Relaxed crystal structures

AgScSeS (R3m), relaxed in r2SCAN+rVV10:
{"group": "R3m", "cell": {"a": 3.836, "c": 19.165}, "sites": [["Ag", "3a", 0, 0, 0], ["Sc", "3a", 0, 0, 0.5101], ["S", "3a", 0, 0, 0.248], ["Se", "3a", 0, 0, 0.7618]]}

AgMg2ScS4 (I4/mmm), relaxed in r2SCAN+rVV10:
{"group": "I4/mmm", "cell": {"a": 5.24, "c": 10.713}, "sites": [["Ag", "2a", 0, 0, 0], ["Sc", "2b", 0, 0, 0.5], ["Mg", "4d", 0, 0.5, 0.25], ["S", "4c", 0, 0.5, 0], ["S", "4e", 0, 0, 0.2635]]}

AgMg2ScS4 (Cmmm), relaxed in r2SCAN+rVV10:
{"group": "Cmmm", "cell": {"a": 7.479, "b": 10.555, "c": 3.729}, "sites": [["Ag", "2a", 0, 0, 0], ["Sc", "2b", 0.5, 0, 0], ["Mg", "4f", 0.25, 0.25, 0.5], ["S", "4h", 0.2635, 0, 0.5], ["S", "4i", 0, 0.2561, 0]]}

AgMg2ScSe4 (Cmmm), relaxed in r2SCAN+rVV10:
{"group": "Cmmm", "cell": {"a": 7.827, "b": 11.042, "c": 3.898}, "sites": [["Ag", "2a", 0, 0, 0], ["Sc", "2b", 0.5, 0, 0], ["Mg", "4f", 0.25, 0.25, 0.5], ["Se", "4h", 0.2608, 0, 0.5], ["Se", "4i", 0, 0.2548, 0]]}

LiAgSc2S4 (Imma), relaxed in r2SCAN+rVV10:
{"group": "Imma", "cell": {"a": 7.485, "b": 7.492, "c": 10.572}, "sites": [["Sc", "4a", 0, 0, 0], ["Sc", "4d", 0.25, 0.25, 0.75], ["Ag", "4b", 0, 0, 0.5], ["Li", "4c", 0.25, 0.25, 0.25], ["S", "8h", 0, 0.9915, 0.2432], ["S", "8i", 0.236, 0.25, 0.9963]]}

AgMg2InS4 (Cmmm), relaxed in r2SCAN:
{"group": "Cmmm", "cell": {"a": 7.57, "b": 10.657, "c": 3.749}, "sites": [["Ag", "2a", 0, 0, 0], ["In", "2b", 0.5, 0, 0], ["Mg", "4f", 0.25, 0.25, 0.5], ["S", "4h", 0.2599, 0, 0.5], ["S", "4i", 0, 0.2528, 0]]}

AgMg2InS4 (Cmmm), relaxed in r2SCAN+rVV10:
{"group": "Cmmm", "cell": {"a": 7.538, "b": 10.619, "c": 3.736}, "sites": [["Ag", "2a", 0, 0, 0], ["In", "2b", 0.5, 0, 0], ["Mg", "4f", 0.25, 0.25, 0.5], ["S", "4h", 0.2593, 0, 0.5], ["S", "4i", 0, 0.2524, 0]]}

LuAgMg2S4 (Cmmm), relaxed in r2SCAN:
{"group": "Cmmm", "cell": {"a": 7.549, "b": 10.753, "c": 3.815}, "sites": [["Ag", "2a", 0, 0, 0], ["Lu", "2b", 0.5, 0, 0], ["Mg", "4f", 0.25, 0.25, 0.5], ["S", "4h", 0.257, 0, 0.5], ["S", "4i", 0, 0.2534, 0]]}

AgMg2AlS4 (Cmmm), relaxed in r2SCAN+rVV10:
{"group": "Cmmm", "cell": {"a": 7.444, "b": 10.349, "c": 3.596}, "sites": [["Ag", "2a", 0, 0, 0], ["Al", "2b", 0.5, 0, 0], ["Mg", "4f", 0.25, 0.25, 0.5], ["S", "4h", 0.2775, 0, 0.5], ["S", "4i", 0, 0.263, 0]]}

LiAgAl2S4 (I-4), relaxed in r2SCAN:
{"group": "I-4", "cell": {"a": 5.653, "c": 10.279}, "sites": [["Ag", "2a", 0, 0, 0], ["Li", "2c", 0, 0.5, 0.25], ["Al", "2b", 0, 0, 0.5], ["Al", "2d", 0, 0.5, 0.75], ["S", "8g", 0.2867, 0.2578, 0.1294]]}

AgMg2ScS4 (P2/m), relaxed in r2SCAN:
{"group": "P2/m", "cell": {"a": 6.449, "b": 3.742, "c": 6.444, "beta": 108.54}, "sites": [["Ag", "1a", 0, 0, 0], ["Mg", "1g", 0.5, 0, 0.5], ["Sc", "1e", 0.5, 0.5, 0], ["Mg", "1f", 0, 0.5, 0.5], ["S", "2n", 0.266, 0.5, 0.2638], ["S", "2m", 0.26, 0, 0.7476]]}

Ag2Mg4ScAlS8 (Cmmm), relaxed in r2SCAN:
{"group": "Cmmm", "cell": {"a": 7.492, "b": 10.453, "c": 7.373}, "sites": [["Ag", "2a", 0, 0, 0], ["Ag", "2d", 0, 0, 0.5], ["Sc", "2b", 0.5, 0, 0], ["Al", "2c", 0.5, 0, 0.5], ["Mg", "8m", 0.25, 0.25, 0.2533], ["S", "8o", 0.271, 0, 0.2615], ["S", "4i", 0, 0.2528, 0], ["S", "4j", 0, 0.2678, 0.5]]}

LiAg3Sc4S8 (R-3m), relaxed in r2SCAN+rVV10:
{"group": "R-3m", "cell": {"a": 7.531, "c": 18.414}, "sites": [["Li", "3a", 0, 0, 0], ["Ag", "9d", 0.5, 0, 0.5], ["Sc", "3b", 0, 0, 0.5], ["Sc", "9e", 0.5, 0, 0], ["S", "6c", 0, 0, 0.2571], ["S", "18h", 0.1745, 0.8255, 0.08]]}
